Relaxed structures from a DFT study of the gas-phase oxygen transfer Ir(MeCp) + N2O → IrO(MeCp) + N2

They can include metastable forms and fragments. Learned potentials proposed many of the starting structures.

A free molecule (6 C, 7 H, 1 Ir and 1 O atoms, singlet), relaxed in ωB97X-D3(BJ):
15
pbc="F F F"
Ir -0.262 0.025 1.562
C -1.521 -0.007 -1.449
H -2.121 0.891 -1.248
H -1.266 -0.024 -2.521
H -2.136 -0.89 -1.225
C -0.274 -0.007 -0.62
C 0.425 -1.158 -0.133
H 0.114 -2.192 -0.274
C 1.56 -0.719 0.613
H 2.264 -1.358 1.144
C 1.573 0.707 0.593
H 2.289 1.349 1.105
C 0.446 1.145 -0.166
H 0.154 2.18 -0.338
O -1.247 0.056 2.958

The products' complex (6 C, 7 H, 1 Ir, 2 N and 1 O atoms, triplet), relaxed in ωB97X-D3(BJ):
17
pbc="F F F"
Ir 0.452 -0.704 -0.902
C 0.707 2.192 0.557
H 0.583 2.72 -0.399
H 0.309 2.83 1.363
H 1.783 2.047 0.727
C -0.01 0.873 0.532
C -1.249 0.595 -0.156
H -1.79 1.288 -0.799
C -1.596 -0.756 0.115
H -2.457 -1.287 -0.29
C -0.628 -1.3 1.024
H -0.63 -2.313 1.425
C 0.325 -0.289 1.322
H 1.182 -0.381 1.989
N 0.589 -2.332 -2.022
N 0.64 -3.248 -2.624
O 1.789 0.065 -1.863

The reactants' complex (6 C, 7 H, 1 Ir, 2 N and 1 O atoms, triplet), relaxed in ωB97X-D3(BJ):
17
pbc="F F F"
Ir -0.905 -0.009 0.449
C 2.28 0.744 0.214
H 3.17 0.64 -0.428
H 2.088 1.816 0.364
H 2.506 0.294 1.191
C 1.098 0.075 -0.421
C 0.183 0.679 -1.348
H 0.206 1.718 -1.675
C -0.8 -0.292 -1.692
H -1.652 -0.141 -2.353
C -0.457 -1.529 -1.026
H -1.007 -2.466 -1.099
C 0.732 -1.306 -0.274
H 1.244 -2.033 0.355
N -2.15 0.358 1.752
N -3.12 0.483 2.46
O -3.416 0.969 3.531
